Relaxed structures from a DFT study of P at the Σ7 (321)[-111] symmetric tilt grain boundary in bcc Mo

They can include metastable forms and reference structures, such as a clean host or a free molecule. Learned potentials proposed many of the starting structures, and made any amorphous part.

A periodic cell (Mo150P), relaxed in r2SCAN with the first 20 atoms held:
151
Lattice="7.2764 6.8065 0 -6.3669 6.8065 0 0 0 25.7458" pbc="T T T"
Mo -0.894 1.156 0.536
Mo -4.533 7.961 0.536
Mo -1.804 7.962 0.536
Mo 0.925 7.962 0.536
Mo 3.654 7.962 0.536
Mo -1.869 3.673 0.943
Mo 0.859 3.672 0.943
Mo 3.588 3.673 0.943
Mo -0.05 10.479 0.943
Mo 2.678 10.479 0.943
Mo 0.036 1.312 23.963
Mo -3.602 8.119 23.963
Mo -0.873 8.119 23.963
Mo 1.855 8.119 23.963
Mo 4.584 8.119 23.963
Mo -2.767 5.698 24.999
Mo -0.039 5.698 24.999
Mo 2.69 5.698 24.999
Mo 5.419 5.698 24.999
Mo 1.78 12.504 24.999
Mo -5.465 6.017 2.032
Mo -2.737 6.018 2.033
Mo -0.009 6.019 2.032
Mo 2.72 6.02 2.033
Mo 5.45 6.015 2.03
Mo -0.018 1.719 2.877
Mo -3.649 8.523 2.878
Mo -0.919 8.527 2.88
Mo 1.807 8.529 2.882
Mo 4.534 8.528 2.88
Mo -3.641 4.111 3.624
Mo -0.915 4.111 3.618
Mo 1.818 4.111 3.61
Mo -1.816 10.915 3.617
Mo 0.911 10.914 3.625
Mo -4.562 6.554 4.515
Mo -1.835 6.559 4.521
Mo 0.891 6.561 4.519
Mo 3.624 6.556 4.516
Mo 6.347 6.552 4.515
Mo -1.84 2.202 5.35
Mo 0.884 2.191 5.309
Mo -2.732 9.007 5.337
Mo -0.007 9.007 5.355
Mo 2.726 9.005 5.355
Mo 2.733 4.63 6.142
Mo -2.728 4.634 6.175
Mo -0.017 4.634 6.154
Mo -0.898 11.433 6.166
Mo 1.829 11.435 6.172
Mo -0.006 0.27 7.017
Mo -3.629 7.075 7.027
Mo -0.909 7.081 7.04
Mo 1.822 7.074 7.023
Mo 4.546 7.063 7.028
Mo 1.773 2.688 7.733
Mo -0.946 2.706 7.878
Mo -1.769 9.517 7.87
Mo 0.945 9.508 7.872
Mo 3.64 9.517 7.909
Mo 0.898 5.13 8.636
Mo 3.644 5.085 8.644
Mo -4.515 5.131 8.673
Mo -1.814 5.136 8.677
Mo 0.049 11.946 8.658
Mo -5.451 7.623 9.55
Mo 2.754 7.591 9.544
Mo 5.474 7.62 9.536
Mo 0.038 7.586 9.557
Mo -2.716 7.714 9.59
P 2.305 3.141 9.942
Mo -0.659 9.973 10.455
Mo 1.918 9.972 10.542
Mo -2.703 3.177 10.579
Mo -0.054 3.167 10.577
Mo 1.827 5.515 11.023
Mo 4.597 5.686 11.002
Mo 0.923 12.423 11.044
Mo -0.925 5.619 11.056
Mo -3.636 5.654 11.062
Mo 3.513 3.379 11.853
Mo 1.061 7.92 12.122
Mo -0.826 1.132 12.165
Mo -1.577 7.886 12.244
Mo 3.734 7.939 12.152
Mo -4.439 7.954 12.223
Mo -2.751 5.517 13.388
Mo -0.002 5.519 13.387
Mo 5.407 5.489 13.379
Mo 2.71 5.636 13.403
Mo 1.8 12.383 13.377
Mo -1.808 3.059 13.906
Mo -0.044 9.868 13.918
Mo 2.713 9.878 13.891
Mo 0.917 3.081 13.956
Mo -2.786 9.861 14.291
Mo 0.853 7.534 14.915
Mo 3.612 7.539 14.936
Mo 6.336 7.52 14.918
Mo -4.586 7.504 14.964
Mo -1.855 7.474 14.979
Mo -3.66 5.043 15.784
Mo -0.923 5.048 15.785
Mo 1.79 5.076 15.826
Mo 4.536 5.079 15.825
Mo 0.889 11.85 15.773
Mo -0.034 2.655 16.549
Mo 1.789 9.464 16.538
Mo 4.519 9.464 16.536
Mo 2.687 2.648 16.642
Mo -0.905 9.459 16.608
Mo -5.474 7.024 17.445
Mo -0.009 7.039 17.446
Mo 2.712 7.045 17.435
Mo 5.453 7.038 17.434
Mo -2.737 7.024 17.456
Mo -1.826 4.596 18.274
Mo 0.894 4.606 18.289
Mo 3.634 4.608 18.296
Mo -0.001 11.408 18.281
Mo 2.722 11.404 18.268
Mo -0.928 2.186 19.089
Mo 1.799 2.186 19.108
Mo -1.826 8.994 19.114
Mo 0.906 8.995 19.101
Mo 3.622 8.996 19.085
Mo -3.645 6.552 19.949
Mo -0.915 6.559 19.95
Mo 1.812 6.56 19.948
Mo 4.541 6.562 19.944
Mo 0.902 13.363 19.947
Mo -2.732 4.139 20.813
Mo -0.005 4.141 20.82
Mo 2.726 4.142 20.822
Mo -0.909 10.947 20.82
Mo 1.819 10.946 20.817
Mo 0.902 1.733 21.587
Mo -2.734 8.541 21.592
Mo -0.002 8.539 21.59
Mo 2.727 8.54 21.587
Mo 5.45 8.54 21.583
Mo -4.557 6.08 22.452
Mo -1.829 6.08 22.455
Mo 0.899 6.081 22.454
Mo 3.629 6.081 22.454
Mo 6.357 6.081 22.452
Mo -0.922 3.714 23.421
Mo 1.808 3.714 23.426
Mo -1.829 10.521 23.426
Mo 0.9 10.521 23.425
Mo 3.626 10.52 23.424

A periodic cell (Mo149P), relaxed in r2SCAN with the first 20 atoms held:
150
Lattice="7.2764 6.8065 0 -6.3669 6.8065 0 0 0 25.7458" pbc="T T T"
Mo -0.894 1.156 0.536
Mo -4.533 7.961 0.536
Mo -1.804 7.962 0.536
Mo 0.925 7.962 0.536
Mo 3.654 7.962 0.536
Mo -1.869 3.673 0.943
Mo 0.859 3.672 0.943
Mo 3.588 3.673 0.943
Mo -0.05 10.479 0.943
Mo 2.678 10.479 0.943
Mo 0.036 1.312 23.963
Mo -3.602 8.119 23.963
Mo -0.873 8.119 23.963
Mo 1.855 8.119 23.963
Mo 4.584 8.119 23.963
Mo -2.767 5.698 24.999
Mo -0.039 5.698 24.999
Mo 2.69 5.698 24.999
Mo 5.419 5.698 24.999
Mo 1.78 12.504 24.999
Mo -5.469 6.004 2.043
Mo -2.741 6.004 2.041
Mo -0.012 6.005 2.044
Mo 2.717 6.005 2.043
Mo 5.445 6.005 2.044
Mo -0.017 1.697 2.897
Mo -3.654 8.503 2.895
Mo -0.926 8.503 2.895
Mo 1.803 8.503 2.895
Mo 4.532 8.504 2.897
Mo -3.643 4.083 3.637
Mo -0.915 4.084 3.637
Mo 1.814 4.083 3.636
Mo -1.824 10.889 3.635
Mo 0.905 10.889 3.635
Mo -4.571 6.521 4.537
Mo -1.842 6.522 4.537
Mo 0.886 6.522 4.535
Mo 3.614 6.522 4.536
Mo 6.345 6.52 4.536
Mo -1.84 2.159 5.374
Mo 0.888 2.159 5.37
Mo -2.751 8.964 5.373
Mo -0.019 8.964 5.371
Mo 2.709 8.965 5.373
Mo -2.737 4.577 6.191
Mo -0.011 4.577 6.193
Mo 2.718 4.579 6.189
Mo -0.918 11.386 6.187
Mo 1.812 11.385 6.188
Mo -0.011 0.222 7.049
Mo -3.651 7.025 7.049
Mo -0.923 7.021 7.045
Mo 1.807 7.025 7.05
Mo 4.537 7.025 7.047
Mo -0.922 2.647 7.924
Mo 1.809 2.653 7.929
Mo 0.901 9.449 7.913
Mo -1.827 9.453 7.908
Mo 3.627 9.451 7.922
Mo -4.546 5.054 8.694
Mo -1.822 5.057 8.701
Mo 0.902 5.061 8.695
Mo 3.632 5.061 8.692
Mo 0.004 11.865 8.688
Mo -5.456 7.531 9.567
Mo -2.722 7.533 9.555
Mo 0.002 7.529 9.566
Mo 2.731 7.525 9.566
Mo 5.453 7.525 9.569
Mo 0.005 3.091 10.539
Mo 2.742 3.117 10.496
Mo -0.878 9.901 10.492
Mo 1.844 9.889 10.538
Mo -2.722 3.091 10.553
Mo -3.675 5.513 11.084
Mo -0.948 5.52 11.088
Mo 1.788 5.53 11.09
Mo 4.527 5.517 11.073
Mo 0.881 12.315 11.075
Mo -0.884 1.093 12.129
Mo -4.508 7.905 12.104
Mo -1.787 7.948 12.103
Mo 0.965 7.901 12.147
Mo 3.672 7.87 12.162
Mo 2.748 5.352 13.421
Mo -2.749 5.621 13.404
Mo -0.001 5.623 13.409
Mo 5.462 5.587 13.409
Mo 1.794 12.445 13.404
P -2.974 9.58 13.708
Mo -1.797 3.118 13.827
Mo 2.705 9.935 13.839
Mo 0.866 3.102 13.852
Mo 0.036 9.916 13.859
Mo -4.556 7.607 14.909
Mo -1.825 7.613 14.922
Mo 0.915 7.577 14.904
Mo 3.608 7.557 14.88
Mo 6.341 7.578 14.908
Mo -3.631 5.106 15.762
Mo -0.917 5.104 15.772
Mo 1.801 5.13 15.818
Mo 4.548 5.104 15.789
Mo 0.923 11.915 15.77
Mo -0.018 2.71 16.519
Mo 2.723 2.733 16.512
Mo -0.899 9.533 16.539
Mo 1.824 9.519 16.514
Mo 4.535 9.519 16.5
Mo -5.445 7.092 17.402
Mo -2.715 7.096 17.41
Mo 0.01 7.091 17.408
Mo 2.743 7.095 17.416
Mo 5.462 7.078 17.4
Mo -1.811 4.649 18.247
Mo 2.743 11.456 18.247
Mo 0.912 4.653 18.256
Mo 3.647 4.65 18.257
Mo 0.019 11.457 18.253
Mo -0.908 2.233 19.063
Mo 1.824 2.235 19.057
Mo -1.817 9.04 19.071
Mo 0.912 9.039 19.065
Mo 3.645 9.036 19.06
Mo -3.633 6.6 19.918
Mo -0.904 6.597 19.926
Mo 1.825 6.6 19.924
Mo 4.557 6.596 19.924
Mo 0.916 13.408 19.92
Mo -2.722 4.171 20.792
Mo 0.008 4.166 20.794
Mo 2.737 4.17 20.792
Mo -0.898 10.977 20.795
Mo 1.83 10.975 20.792
Mo 0.91 1.759 21.575
Mo -2.73 8.567 21.57
Mo 0.002 8.566 21.572
Mo 2.733 8.566 21.573
Mo 5.46 8.565 21.571
Mo -4.55 6.1 22.435
Mo -1.823 6.1 22.436
Mo 0.907 6.099 22.439
Mo 3.635 6.099 22.437
Mo 6.365 6.098 22.437
Mo -0.919 3.724 23.404
Mo 1.81 3.724 23.407
Mo -1.829 10.531 23.407
Mo 0.901 10.53 23.408
Mo 3.629 10.53 23.407

A slab (Mo150P), relaxed in r2SCAN with the first 20 atoms held:
151
Lattice="7.2764 6.8065 0 -6.3669 6.8065 0 0 0 37.22" pbc="T T F"
Mo 0.014 1.483 17.141
Mo -3.624 8.29 17.141
Mo -0.895 8.29 17.141
Mo 1.833 8.29 17.141
Mo 4.562 8.29 17.141
Mo -2.746 5.765 18.059
Mo -0.018 5.765 18.059
Mo 2.711 5.765 18.059
Mo 5.44 5.765 18.059
Mo 1.801 12.571 18.059
Mo -0.871 1.008 19.441
Mo -4.51 7.814 19.441
Mo -1.781 7.814 19.441
Mo 0.948 7.814 19.441
Mo 3.676 7.814 19.441
Mo -1.858 3.556 19.504
Mo 0.871 3.555 19.504
Mo 3.599 3.556 19.504
Mo -0.039 10.362 19.504
Mo 2.69 10.362 19.504
P 0.25 1.346 5.912
Mo -2.728 5.749 6.486
Mo -5.441 5.818 6.48
Mo -0.003 5.778 6.494
Mo 2.739 5.785 6.516
Mo 5.438 5.817 6.475
Mo -1.857 3.357 7.186
Mo 0.885 3.36 7.174
Mo 3.634 3.401 7.238
Mo 2.72 10.145 7.239
Mo -0.022 10.215 7.228
Mo -4.499 7.761 7.929
Mo -1.805 7.766 7.947
Mo 6.328 7.737 8.05
Mo 0.905 7.759 7.953
Mo 3.627 7.767 7.976
Mo -3.588 5.309 8.807
Mo -0.86 5.318 8.796
Mo 4.581 5.329 8.822
Mo 1.864 5.351 8.834
Mo 0.955 12.13 8.828
Mo 2.764 2.908 9.645
Mo -0.866 9.711 9.649
Mo -2.684 2.904 9.652
Mo 0.049 2.9 9.661
Mo 1.858 9.708 9.654
Mo -5.422 7.267 10.498
Mo -2.694 7.272 10.49
Mo 0.027 7.274 10.498
Mo 2.757 7.271 10.504
Mo 5.481 7.263 10.536
Mo -1.807 4.833 11.365
Mo 0.919 4.832 11.36
Mo 3.65 4.826 11.369
Mo 0.014 11.64 11.368
Mo 2.745 11.643 11.367
Mo -0.895 2.406 12.199
Mo 1.833 2.4 12.195
Mo -1.807 9.209 12.197
Mo 0.923 9.209 12.199
Mo 3.646 9.218 12.206
Mo -3.625 6.779 13.038
Mo -0.901 6.78 13.035
Mo 1.827 6.779 13.041
Mo 4.556 6.781 13.041
Mo 0.925 13.586 13.046
Mo -2.712 4.347 13.891
Mo 0.016 4.348 13.891
Mo 2.742 4.347 13.892
Mo -0.894 11.153 13.892
Mo 1.834 11.157 13.892
Mo 0.921 1.928 14.703
Mo -2.717 8.734 14.704
Mo 0.011 8.735 14.705
Mo 2.739 8.735 14.707
Mo 5.469 8.735 14.707
Mo -4.543 6.284 15.544
Mo -1.815 6.286 15.542
Mo 0.911 6.285 15.543
Mo 3.64 6.285 15.544
Mo 6.369 6.286 15.543
Mo -0.895 3.864 16.473
Mo 1.834 3.864 16.473
Mo -1.804 10.67 16.472
Mo 0.924 10.671 16.472
Mo 3.654 10.671 16.473
Mo -2.749 5.81 20.866
Mo -0.02 5.81 20.867
Mo 2.708 5.81 20.867
Mo 5.437 5.81 20.867
Mo 1.799 12.617 20.867
Mo 0.006 1.531 21.752
Mo -3.633 8.337 21.752
Mo -0.904 8.337 21.752
Mo 1.825 8.337 21.752
Mo 4.553 8.337 21.752
Mo -3.628 3.906 22.44
Mo -0.899 3.906 22.44
Mo 1.829 3.906 22.44
Mo -1.809 10.713 22.44
Mo 0.92 10.713 22.439
Mo -4.561 6.332 23.366
Mo -1.833 6.332 23.366
Mo 0.896 6.332 23.366
Mo 3.624 6.332 23.366
Mo 6.353 6.332 23.366
Mo -1.83 1.971 24.19
Mo 0.899 1.971 24.19
Mo -2.739 8.777 24.19
Mo -0.011 8.777 24.19
Mo 2.718 8.777 24.19
Mo -2.733 4.386 25.006
Mo -0.004 4.386 25.006
Mo 2.724 4.386 25.006
Mo -0.914 11.192 25.006
Mo 1.815 11.192 25.006
Mo -0.007 0.011 25.86
Mo -3.645 6.818 25.86
Mo -0.916 6.818 25.86
Mo 1.812 6.818 25.86
Mo 4.541 6.818 25.86
Mo -0.895 2.454 26.722
Mo 1.834 2.454 26.722
Mo -1.804 9.26 26.722
Mo 0.924 9.26 26.722
Mo 3.653 9.26 26.722
Mo -4.524 4.879 27.568
Mo -1.795 4.879 27.568
Mo 0.934 4.879 27.568
Mo 3.662 4.879 27.568
Mo 0.024 11.686 27.568
Mo -5.44 7.315 28.403
Mo -2.711 7.315 28.403
Mo 0.018 7.315 28.403
Mo 2.746 7.315 28.403
Mo 5.475 7.315 28.403
Mo -2.734 2.934 29.27
Mo -0.006 2.934 29.27
Mo 2.723 2.934 29.27
Mo -0.915 9.741 29.27
Mo 1.813 9.741 29.27
Mo -3.694 5.359 29.975
Mo -0.966 5.359 29.975
Mo 1.763 5.359 29.975
Mo 4.492 5.359 29.975
Mo 0.853 12.166 29.975
Mo -4.575 7.757 30.72
Mo -1.847 7.757 30.72
Mo 0.882 7.757 30.719
Mo 3.611 7.757 30.719
Mo 6.339 7.757 30.719

A slab (Mo149P), relaxed in r2SCAN with the first 20 atoms held:
150
Lattice="7.2764 6.8065 0 -6.3669 6.8065 0 0 0 37.22" pbc="T T F"
Mo 0.014 1.483 17.141
Mo -3.624 8.29 17.141
Mo -0.895 8.29 17.141
Mo 1.833 8.29 17.141
Mo 4.562 8.29 17.141
Mo -2.746 5.765 18.059
Mo -0.018 5.765 18.059
Mo 2.711 5.765 18.059
Mo 5.44 5.765 18.059
Mo 1.801 12.571 18.059
Mo -0.871 1.008 19.441
Mo -4.51 7.814 19.441
Mo -1.781 7.814 19.441
Mo 0.948 7.814 19.441
Mo 3.676 7.814 19.441
Mo -1.858 3.556 19.504
Mo 0.871 3.555 19.504
Mo 3.599 3.556 19.504
Mo -0.039 10.362 19.504
Mo 2.69 10.362 19.504
Mo -2.711 5.758 6.49
Mo 0.031 5.751 6.54
Mo 1.812 12.584 6.499
P 2.686 5.788 6.572
Mo 5.357 5.788 6.553
Mo -1.847 3.382 7.235
Mo 2.7 10.201 7.245
Mo 0.903 3.388 7.254
Mo -2.735 10.202 7.279
Mo -0.023 10.191 7.261
Mo -4.533 7.744 7.944
Mo -1.796 7.749 7.942
Mo 0.96 7.733 7.944
Mo 3.666 7.754 7.949
Mo -0.893 0.965 7.954
Mo -3.59 5.334 8.808
Mo -0.871 5.322 8.832
Mo 4.564 5.329 8.841
Mo 0.943 12.141 8.805
Mo 1.844 5.324 8.893
Mo 0.049 2.899 9.641
Mo -0.855 9.692 9.645
Mo -2.682 2.903 9.656
Mo 2.78 2.885 9.656
Mo 1.873 9.708 9.651
Mo -5.419 7.268 10.495
Mo -2.686 7.272 10.493
Mo 0.041 7.274 10.489
Mo 2.768 7.276 10.511
Mo 5.494 7.282 10.504
Mo -1.799 4.833 11.371
Mo 0.926 4.826 11.377
Mo 3.656 4.826 11.383
Mo 0.013 11.638 11.361
Mo 2.745 11.638 11.361
Mo -0.895 2.402 12.197
Mo 1.831 2.4 12.199
Mo -1.803 9.207 12.2
Mo 0.923 9.211 12.198
Mo 3.652 9.209 12.197
Mo -3.628 6.778 13.039
Mo -0.896 6.776 13.038
Mo 1.829 6.781 13.038
Mo 4.559 6.778 13.038
Mo 0.921 13.582 13.037
Mo -2.714 4.347 13.892
Mo 0.016 4.345 13.904
Mo 2.746 4.347 13.891
Mo -0.89 11.153 13.893
Mo 1.836 11.154 13.892
Mo 0.922 1.926 14.704
Mo -2.716 8.732 14.703
Mo 0.012 8.733 14.704
Mo 2.741 8.733 14.703
Mo 5.469 8.731 14.705
Mo -4.545 6.284 15.542
Mo -1.819 6.285 15.545
Mo 0.913 6.284 15.544
Mo 3.641 6.284 15.542
Mo 6.37 6.285 15.541
Mo -0.893 3.864 16.468
Mo 1.839 3.862 16.48
Mo -1.803 10.671 16.474
Mo 0.925 10.67 16.474
Mo 3.654 10.67 16.473
Mo -2.75 5.809 20.866
Mo -0.022 5.809 20.866
Mo 2.707 5.81 20.867
Mo 5.436 5.81 20.867
Mo 1.799 12.616 20.866
Mo 0.005 1.531 21.752
Mo -3.634 8.337 21.751
Mo -0.906 8.337 21.752
Mo 1.823 8.337 21.752
Mo 4.552 8.337 21.752
Mo -3.629 3.906 22.44
Mo -0.901 3.906 22.44
Mo 1.828 3.906 22.439
Mo -1.81 10.712 22.44
Mo 0.918 10.712 22.44
Mo -4.563 6.331 23.366
Mo -1.834 6.331 23.366
Mo 0.894 6.331 23.366
Mo 3.623 6.331 23.366
Mo 6.352 6.331 23.366
Mo -1.832 1.97 24.19
Mo 0.897 1.97 24.19
Mo -2.741 8.776 24.19
Mo -0.013 8.776 24.19
Mo 2.716 8.776 24.19
Mo -2.735 4.384 25.005
Mo -0.006 4.385 25.005
Mo 2.722 4.385 25.005
Mo -0.916 11.191 25.005
Mo 1.813 11.191 25.005
Mo -0.009 0.01 25.859
Mo -3.647 6.816 25.859
Mo -0.919 6.816 25.859
Mo 1.81 6.816 25.859
Mo 4.539 6.816 25.859
Mo -0.897 2.452 26.721
Mo 1.831 2.452 26.721
Mo -1.807 9.259 26.721
Mo 0.922 9.259 26.721
Mo 3.651 9.259 26.721
Mo -4.526 4.877 27.567
Mo -1.798 4.877 27.567
Mo 0.931 4.877 27.567
Mo 3.66 4.877 27.567
Mo 0.021 11.684 27.567
Mo -5.442 7.313 28.402
Mo -2.714 7.313 28.402
Mo 0.015 7.313 28.402
Mo 2.744 7.313 28.402
Mo 5.472 7.312 28.402
Mo -2.737 2.932 29.27
Mo -0.009 2.932 29.27
Mo 2.72 2.932 29.27
Mo -0.918 9.738 29.27
Mo 1.811 9.738 29.27
Mo -3.697 5.357 29.974
Mo -0.969 5.357 29.974
Mo 1.76 5.357 29.974
Mo 4.489 5.357 29.974
Mo 0.85 12.163 29.974
Mo -4.579 7.755 30.718
Mo -1.85 7.755 30.718
Mo 0.879 7.755 30.718
Mo 3.607 7.755 30.718
Mo 6.336 7.755 30.718

A slab (Mo150P), relaxed in r2SCAN with the first 20 atoms held:
151
Lattice="7.2764 6.8065 0 -6.3669 6.8065 0 0 0 37.22" pbc="T T F"
Mo 0.014 1.483 17.141
Mo -3.624 8.29 17.141
Mo -0.895 8.29 17.141
Mo 1.833 8.29 17.141
Mo 4.562 8.29 17.141
Mo -2.746 5.765 18.059
Mo -0.018 5.765 18.059
Mo 2.711 5.765 18.059
Mo 5.44 5.765 18.059
Mo 1.801 12.571 18.059
Mo -0.871 1.008 19.441
Mo -4.51 7.814 19.441
Mo -1.781 7.814 19.441
Mo 0.948 7.814 19.441
Mo 3.676 7.814 19.441
Mo -1.858 3.556 19.504
Mo 0.871 3.555 19.504
Mo 3.599 3.556 19.504
Mo -0.039 10.362 19.504
Mo 2.69 10.362 19.504
Mo -2.734 5.774 6.504
Mo -0.006 5.774 6.504
Mo 2.723 5.774 6.504
Mo 5.452 5.774 6.504
Mo 1.814 12.581 6.504
Mo -1.852 3.375 7.246
Mo 0.876 3.375 7.246
Mo 3.605 3.375 7.246
Mo -0.033 10.181 7.246
Mo 2.696 10.181 7.246
Mo -4.536 7.757 7.955
Mo -1.808 7.758 7.955
Mo 0.921 7.758 7.955
Mo 3.65 7.757 7.955
Mo 6.378 7.757 7.955
Mo -3.6 5.328 8.821
Mo -0.871 5.328 8.821
Mo 1.857 5.329 8.821
Mo 4.586 5.328 8.821
Mo 0.948 12.135 8.821
Mo -2.687 2.897 9.654
Mo 0.042 2.897 9.653
Mo 2.771 2.897 9.654
Mo -0.868 9.704 9.654
Mo 1.861 9.704 9.654
Mo -5.423 7.271 10.501
Mo -2.694 7.271 10.501
Mo 0.034 7.271 10.501
Mo 2.763 7.271 10.501
Mo 5.492 7.271 10.501
Mo -1.806 4.832 11.369
Mo 0.922 4.832 11.369
Mo 3.651 4.832 11.37
Mo 0.013 11.638 11.369
Mo 2.741 11.638 11.369
Mo -0.898 2.402 12.2
Mo 1.831 2.402 12.2
Mo -1.808 9.209 12.2
Mo 0.921 9.209 12.2
Mo 3.65 9.209 12.2
Mo -3.63 6.78 13.039
Mo -0.901 6.78 13.039
Mo 1.828 6.78 13.039
Mo 4.556 6.78 13.039
Mo 0.918 13.586 13.039
Mo -2.714 4.347 13.892
Mo 0.015 4.348 13.892
Mo 2.744 4.347 13.892
Mo -0.894 11.154 13.892
Mo 1.834 11.154 13.892
Mo 0.92 1.928 14.705
Mo -2.718 8.734 14.705
Mo 0.011 8.734 14.705
Mo 2.739 8.734 14.705
Mo 5.468 8.734 14.705
Mo -4.545 6.285 15.543
Mo -1.817 6.285 15.543
Mo 0.912 6.285 15.543
Mo 3.641 6.285 15.543
Mo 6.369 6.285 15.542
Mo -0.895 3.864 16.473
Mo 1.834 3.864 16.473
Mo -1.804 10.671 16.474
Mo 0.924 10.671 16.474
Mo 3.653 10.671 16.474
Mo -2.75 5.811 20.865
Mo -0.023 5.81 20.867
Mo 2.705 5.811 20.867
Mo 5.433 5.81 20.867
Mo 1.795 12.618 20.866
Mo 0.003 1.532 21.75
Mo -3.634 8.338 21.753
Mo -0.907 8.339 21.753
Mo 1.821 8.338 21.751
Mo 4.55 8.337 21.753
Mo -3.633 3.907 22.434
Mo -0.904 3.908 22.442
Mo 1.828 3.907 22.441
Mo -1.814 10.715 22.444
Mo 0.914 10.715 22.441
Mo -4.564 6.333 23.364
Mo -1.835 6.334 23.366
Mo 0.894 6.335 23.368
Mo 3.62 6.333 23.368
Mo 6.35 6.334 23.365
Mo -1.831 1.972 24.184
Mo 0.896 1.977 24.188
Mo -2.741 8.779 24.194
Mo -0.016 8.78 24.193
Mo 2.712 8.779 24.19
Mo -2.734 4.395 25.008
Mo 0.002 4.387 25.002
Mo 2.718 4.389 25.014
Mo -0.923 11.193 25.012
Mo 1.81 11.195 25.003
Mo -0.008 0.013 25.859
Mo -3.647 6.836 25.862
Mo -0.916 6.822 25.866
Mo 1.807 6.815 25.867
Mo 4.535 6.818 25.855
Mo -0.897 2.455 26.713
Mo 1.835 2.461 26.727
Mo -1.808 9.264 26.738
Mo 0.915 9.263 26.715
Mo 3.65 9.256 26.703
Mo -1.807 4.878 27.522
Mo -4.533 4.88 27.559
Mo 0.924 4.888 27.596
Mo 3.646 4.883 27.594
Mo 0.009 11.698 27.566
Mo -5.438 7.321 28.401
Mo -2.712 7.303 28.409
Mo 0.015 7.322 28.405
Mo 2.746 7.318 28.404
Mo 5.475 7.311 28.393
Mo -2.724 2.938 29.239
Mo -0.005 2.925 29.241
Mo 1.841 9.796 29.226
Mo 2.717 2.935 29.292
Mo -0.922 9.73 29.294
Mo -0.99 5.299 30.003
Mo -3.69 5.376 29.952
Mo 4.478 5.36 29.988
Mo 0.841 12.175 29.98
Mo 1.735 5.381 30.085
Mo -4.565 7.764 30.732
Mo 3.609 7.793 30.715
Mo 6.338 7.758 30.703
Mo 0.978 7.871 30.723
Mo -1.856 7.715 30.773
P -0.07 6.17 32.028
